Relaxed surfaces of AlLiC2N4 (I-42d)

Miller indices refer to the conventional cell with roughly a = 4.6 Å, c = 18.0 Å. A slab's termination, or an adsorbate's site, needn't be the most stable one. Unless it was free, the lattice is the bulk crystal's, which may come from another functional.

A (101) slab (6 Al, 12 C, 6 Li and 24 N atoms), relaxed in r2SCAN with the first 16 atoms held:
48
Lattice="4.699 0 0 -2.3495 9.405 0 0 0 27.3644" pbc="T T F"
N 3.652 0.129 11.58
C 3.524 1.297 11.907
N 3.396 2.478 12.186
Al 2.349 8.231 12.372
N 1.257 4.527 12.762
C 1.282 5.733 12.941
N 1.257 6.939 13.12
Al 2.349 3.235 13.509
N -1.303 8.989 13.695
C 1.175 0.764 13.974
N 1.303 1.932 14.301
Li 0 7.644 14.647
N 3.442 4.004 14.789
C -1.282 5.146 15.216
N -1.257 6.288 15.642
Li 0 2.648 15.784
N 3.942 1.588 6.895
C 3.596 2.718 7.233
N 3.245 3.829 7.536
Al 4.47 0.387 8.056
N 1.337 5.937 8.449
C 1.298 7.126 8.423
N 1.167 8.356 8.41
Al 2.377 4.539 8.938
N 1.094 0.846 9.216
C 1.228 2.048 9.463
N 1.344 3.212 9.761
Li -0.05 8.828 10.119
N -1.2 5.175 10.292
C -1.253 6.324 10.684
N -1.274 7.485 11.068
Li 0.009 3.851 11.251
N 1.278 8.365 16.129
C 3.515 0.127 16.47
N 3.401 1.305 16.765
Al 2.314 7.039 16.896
N 1.235 3.311 17.383
C 1.267 4.524 17.511
N 1.239 5.738 17.618
Al 2.367 2.033 18.124
N -1.379 7.764 18.268
C -1.229 8.942 18.54
N 1.279 0.702 18.854
Li -0.113 6.339 19.05
N 3.213 2.655 19.596
C 3.539 3.863 19.832
Li 0.254 1.914 20.03
N -0.804 4.961 20.106

A (110) slab (8 Al, 16 C, 8 Li and 32 N atoms), relaxed in r2SCAN:
64
Lattice="6.6454 0 0 -3.3227 9.1068 0 0 0 25.9866" pbc="T T F"
N 1.736 8.31 6.865
N -1.395 8.061 7.02
C 1.802 7.053 7.145
C -1.478 6.829 7.193
Li -3.15 9.029 7.303
N -1.588 5.655 7.368
N 1.878 5.916 7.448
Al 0.155 8.878 7.411
N 3.256 1.09 8.592
C 3.426 2.296 8.695
N -0.099 3.483 8.799
N 3.536 3.49 8.842
Al -1.601 4.563 8.816
Li 1.715 4.576 8.779
C -0.052 2.273 8.918
N 0.029 1.058 9.001
N 1.671 8.02 10.333
N -1.639 5.576 10.377
C -1.806 6.783 10.419
C 1.642 6.809 10.544
N -1.928 7.996 10.489
Li -0.131 9.089 10.507
Al 3.205 9.063 10.475
N 1.589 5.611 10.718
N -0.155 1.005 12.003
C -0.019 2.215 12.087
C 3.15 2.229 12.232
N 0.077 3.425 12.206
N 3.093 3.445 12.163
Al 1.576 4.51 12.19
Li 4.908 4.502 12.165
N 3.239 1.013 12.271
N 1.578 5.566 13.715
C 1.489 6.783 13.754
N -1.584 7.978 13.78
N 1.432 7.999 13.824
Al -0.085 9.063 13.796
Li 3.247 9.056 13.822
C -1.681 6.768 13.9
N -1.817 5.558 13.984
N 3.251 1.057 15.268
C 3.304 2.256 15.443
N -0.267 3.443 15.497
Li 1.53 4.536 15.479
Al 4.866 4.51 15.512
N 0.023 1.023 15.61
C -0.144 2.229 15.567
N 3.332 3.466 15.653
N -1.633 5.611 16.986
C -1.713 6.827 17.069
N 1.875 8.044 17.145
Al 0.06 0.01 17.171
Li 3.376 0.022 17.208
N -1.76 8.036 17.188
C 1.764 6.849 17.291
N 1.595 5.643 17.395
N 3.539 1.362 18.538
N 0.073 1.102 18.618
Al 1.816 4.324 18.575
Li -1.489 4.476 18.683
C 0.183 2.276 18.794
C 3.463 2.5 18.841
N 0.267 3.508 18.966
N 3.398 3.756 19.122

A (211) slab (10 Al, 20 C, 10 Li and 40 N atoms), relaxed in r2SCAN with the first 29 atoms held:
80
Lattice="9.694 0 0 -3.4166 9.9362 0 0 0 24.2461" pbc="T T F"
N 3.329 0.429 10.293
Al 7.416 5.883 10.431
N 3.558 6.206 10.703
C 4.734 6.526 10.74
N 5.898 6.89 10.754
Li 3.708 2.386 10.953
N -0.128 2.652 11.205
C 0.974 3.163 11.309
N 2.088 3.656 11.37
N 2.441 9.19 11.447
Li 6.277 8.825 11.475
C 3.543 9.653 11.688
N 8.074 0.137 11.952
Al 2.569 5.328 11.997
N -1.289 5.75 11.989
C -0.113 6.022 12.163
N 1.051 6.313 12.381
Al 8.555 1.831 12.519
N 4.697 2.153 12.791
C 5.873 2.474 12.828
N 7.037 2.837 12.842
Li 1.43 8.27 13.041
N -2.406 8.535 13.293
C -1.304 9.047 13.397
N 3.58 5.137 13.535
N -0.19 9.539 13.457
Li 7.416 4.772 13.563
C 4.682 5.6 13.776
N 5.796 6.02 14.04
N 3.155 2.475 7.247
N 1.606 0.579 7.343
C 2.367 1.541 7.304
N 4.688 5.686 7.662
C 5.316 6.75 7.673
N 5.939 7.804 7.714
N -0.128 3.897 7.911
Li -1.615 5.065 7.869
Al 3.667 4.075 8.005
C 0.958 4.355 8.135
Al -3.112 9.514 8.149
N 8.489 0.632 8.446
N 2.064 4.86 8.393
C 7.295 0.421 8.599
N 6.101 0.291 8.754
Li 2.656 6.616 8.766
Li 8.803 2.555 9.039
N -1.115 6.564 9.199
C -0.073 7.191 9.216
N 0.986 7.793 9.211
N 4.693 3.45 9.529
C 5.835 3.84 9.632
N 7.002 4.231 9.731
Al 1.458 9.459 9.802
N -2.341 9.481 9.952
C -1.218 9.92 10.101
Al 3.61 1.319 13.941
N -0.279 1.719 14.195
C 0.912 1.939 14.312
N 2.094 2.198 14.462
Al 6.309 7.708 14.626
Li 2.382 4.117 14.745
N 2.36 7.939 15.034
C 3.552 8.252 15.054
N 4.711 8.619 15.084
Li 8.159 0.787 15.405
N 0.764 5.066 15.368
C -0.406 4.786 15.529
Li 0.704 9.069 15.541
N 4.539 1.035 15.564
N 8.106 4.528 15.65
C 5.562 1.56 15.921
Al 1.582 6.581 16.098
N -2.243 7.659 16.068
N 6.632 2.077 16.259
Al 6.603 3.896 16.324
C -1.078 7.57 16.368
N 0.117 7.538 16.691
N 5.155 4.671 16.916
C 4.087 5.268 16.922
N 3.02 5.829 16.948

A (312) slab (14 Al, 28 C, 14 Li and 56 N atoms), relaxed in r2SCAN with the first 48 atoms held:
112
Lattice="9.694 0 0 -4.5555 14.144 0 0 0 25.7924" pbc="T T F"
Al 8.555 1.194 11.43
Al 2.569 4.73 11.43
Li 6.277 8.266 11.43
Li 0.292 11.802 11.43
N -1.289 5.149 11.484
N 2.441 8.631 11.456
N 4.697 1.473 11.746
C -0.113 5.392 11.696
N -3.545 12.028 11.718
C 5.873 1.785 11.83
C 3.543 9.054 11.763
N 7.037 2.142 11.898
C -2.443 12.518 11.897
N 1.051 5.648 11.954
N -1.329 12.996 12.029
N 4.657 9.43 12.086
Al 3.708 0.414 12.896
Li 7.416 3.95 12.896
N 3.58 4.315 12.922
Li 1.43 7.486 12.896
Al 5.139 11.022 12.896
N -0.15 0.832 12.951
C 1.026 1.075 13.163
C 4.682 4.737 13.229
N -2.406 7.711 13.185
N 1.28 11.301 13.213
C 2.456 11.612 13.296
N 2.19 1.331 13.421
C -1.304 8.202 13.363
N 3.62 11.969 13.364
N -0.19 8.68 13.495
N 5.796 5.114 13.552
Li 2.569 3.169 14.363
Al 6.277 6.705 14.363
Al 0.292 10.241 14.363
N 6.127 10.66 14.417
Li 4 13.777 14.363
N 0.163 14.142 14.389
C -2.391 10.903 14.629
C 5.821 0.421 14.696
N 8.427 3.395 14.651
N 2.419 6.984 14.68
C -0.165 3.885 14.83
C 3.595 7.296 14.763
N 4.759 7.653 14.831
N -1.227 11.159 14.887
N 6.935 0.797 15.019
N 0.949 4.363 14.962
N 4.32 13.758 6.501
N -2.608 11.734 6.804
C 3.133 13.958 6.828
C -1.511 12.404 6.897
N 6.551 0.034 7.098
N -0.527 13.022 7.096
Al 5.463 12.695 7.254
Al 5.086 0.112 8.248
N 4.888 11.123 8.271
C 3.869 10.435 8.543
Al -2.97 11.123 8.596
N 5.363 1.965 8.683
Li -0.812 3.548 8.692
N -0.792 5.73 8.771
N 2.915 9.8 8.82
C 6.139 2.871 8.893
C 0.031 6.637 8.9
N -3.265 13.064 8.945
N 0.854 7.513 8.999
N 3.193 0.449 9.141
N 6.926 3.786 9.117
C -2.299 13.872 9.058
N -2.127 9.968 9.644
N 1.191 13.25 9.745
Al 1.615 8.915 9.818
Al 7.447 5.382 9.875
C -0.929 10.02 9.913
Li 3.796 2.105 10.003
N -0.084 2.166 10.228
N 6.039 6.528 10.224
N 0.232 10.09 10.243
C 2.297 13.535 10.155
C 4.881 6.091 10.322
Li 4.984 12.713 10.261
C 1.012 2.676 10.407
N 3.744 5.706 10.415
N 2.108 3.197 10.521
N 3.425 13.795 10.583
Li 5.017 9.515 15.716
Li -0.779 12.9 15.722
N 5.331 13.531 15.732
Al 7.456 2.358 15.829
Al 1.433 5.936 15.831
N 7.219 6.374 15.92
N 1.138 9.976 15.937
C -1.292 6.605 16.103
C -3.302 13.693 16.22
N -0.121 6.839 16.329
C 2.362 10.016 16.266
N 3.582 2.672 16.399
C 4.775 2.948 16.383
N 5.936 3.28 16.352
N 3.482 10 16.661
N -2.128 13.906 16.722
Li 0.777 8.455 17.031
Al 2.425 1.49 17.062
Li 6.151 5.179 17.165
N 8.461 2.176 17.353
N 2.235 5.747 17.441
C -0.077 2.236 17.639
C 3.468 5.712 17.744
N 1.122 2.352 17.962
N 4.597 5.632 18.102
Li 1.756 4.163 18.38

A (211) slab (20 Al, 40 C, 20 Li and 80 N atoms), relaxed in r2SCAN with the first 58 atoms held:
160
Lattice="11.7531 0 0 1.3978 16.391 0 0 0 24.299" pbc="T T F"
C 5.03 3.312 10.327
C 11.606 11.507 10.327
N 5.898 2.483 10.545
N 12.474 10.678 10.545
Al 0.939 1.941 10.683
Al 7.515 10.136 10.683
N 0.979 3.762 11.006
C 11.803 4.552 10.992
N 10.904 5.375 10.955
N 7.555 11.957 11.006
C 6.626 12.747 10.992
N 5.727 13.57 10.955
Li 7.755 3.208 11.205
Li 2.578 11.403 11.205
N 5.931 6.593 11.457
N 12.506 14.788 11.457
N 7.963 5.255 11.622
C 6.952 5.934 11.561
N 2.786 13.451 11.622
C 1.774 14.13 11.561
Li 2.818 4.475 11.727
N 1.078 7.913 11.699
Li 9.393 12.67 11.727
N 7.653 16.108 11.699
C 2.058 7.228 11.94
C 8.633 15.424 11.94
N 1.354 1.033 12.241
Al 9.634 5.742 12.249
N 3.008 6.511 12.204
N 7.93 9.229 12.241
Al 4.456 13.937 12.249
N 9.583 14.706 12.204
C 2.212 0.184 12.415
C 8.788 8.38 12.415
N 9.656 7.551 12.633
N 4.478 15.747 12.633
Al 4.697 7.009 12.771
Al 11.272 15.204 12.771
N 8.086 2.247 13.043
N 2.909 10.443 13.043
N 9.914 0.634 13.094
C 8.985 1.424 13.079
N 4.737 8.83 13.094
C 3.808 9.62 13.079
Li 4.937 0.08 13.293
Li 11.513 8.276 13.293
N 3.113 3.465 13.545
N 9.688 11.661 13.545
C 4.134 2.807 13.649
C 10.709 11.002 13.649
N 5.145 2.128 13.709
N 11.721 10.323 13.709
Li 11.753 1.347 13.815
N 10.013 4.785 13.787
Li 6.575 9.543 13.815
N 4.835 12.981 13.787
C 10.993 4.101 14.028
C 5.815 12.296 14.028
N 7.554 3.827 7.367
C 6.346 4.116 7.428
N 2.376 12.021 7.367
C 1.168 12.31 7.427
N 5.149 4.316 7.481
N 11.724 12.51 7.48
N 11.133 4.274 7.821
N 5.956 12.461 7.816
C 0.613 4.337 7.868
N 1.833 4.397 7.931
C 7.188 12.528 7.865
N 8.408 12.59 7.93
Li 0.578 0.963 8.141
Al 9.252 4.305 8.123
Li 7.154 9.162 8.137
Al 4.075 12.497 8.121
N 6.913 7.283 8.182
N 1.737 15.475 8.184
C 7.925 6.661 8.347
C 2.749 14.853 8.348
Li 7.538 2.143 8.387
Al 3.6 4.772 8.414
Li 2.358 10.339 8.389
Al 10.175 12.966 8.413
N 8.987 6.041 8.529
N 3.812 14.234 8.526
N 3.607 6.626 8.728
N 10.182 14.82 8.727
C 2.804 7.524 8.843
C 9.379 15.719 8.843
N 7.219 0.285 8.961
N 2.041 8.481 8.961
Li 10.722 6.437 9.183
Li 5.544 14.634 9.185
C 3.197 0.833 9.441
N 2.119 1.39 9.382
C 9.772 9.028 9.44
N 8.694 9.586 9.382
N 4.268 0.251 9.464
N 9.125 2.907 9.455
Li 5.484 7.227 9.493
N 10.843 8.447 9.464
N 3.947 11.101 9.456
Li 12.058 15.417 9.492
C 10.107 2.212 9.685
C 4.929 10.407 9.686
N 11.068 1.49 9.888
N 5.89 9.685 9.89
N 4.109 4.08 10.128
N 10.684 12.275 10.127
Al 5.888 0.673 10.182
Al 12.463 8.869 10.182
Al 6.785 2.615 14.336
N 11.945 3.393 14.321
Al 1.608 10.81 14.336
N 6.767 11.589 14.321
N 5.118 6.161 14.369
N 11.693 14.357 14.369
C 5.944 5.277 14.54
C 12.519 13.472 14.54
N 6.784 4.419 14.747
N 1.606 12.615 14.747
Al 1.934 3.795 14.967
Al 8.51 11.991 14.966
N 11.748 7.138 15.118
N 6.57 15.334 15.118
C 0.938 6.376 15.248
C 7.514 14.572 15.247
Li 8.613 5.156 15.258
Li 3.436 13.351 15.259
N 1.915 5.638 15.362
N 8.491 13.835 15.361
N 8.527 7.13 15.467
N 3.348 15.326 15.467
C 7.657 7.946 15.672
C 2.478 16.142 15.672
N 0.208 0.595 15.813
N 7.208 1.677 15.839
Li 3.691 6.639 15.803
N 6.785 8.79 15.813
N 2.031 9.872 15.84
Li 10.267 14.835 15.803
C 8.155 1.059 16.226
C 2.978 9.254 16.225
N 2.557 2.77 16.316
Al 10.259 7.233 16.261
N 9.133 10.968 16.316
Al 5.081 15.428 16.26
N 9.142 0.396 16.606
Al 10.631 1.436 16.629
C 3.072 1.717 16.65
N 3.965 8.591 16.604
Al 5.454 9.63 16.628
C 9.647 9.914 16.649
N 3.578 0.673 17.031
N 10.228 5.525 17.011
N 10.153 8.87 17.029
N 5.048 13.719 17.009
N 10.492 3.11 17.122
C 10.387 4.329 17.071
N 5.316 11.304 17.123
C 5.209 12.523 17.07
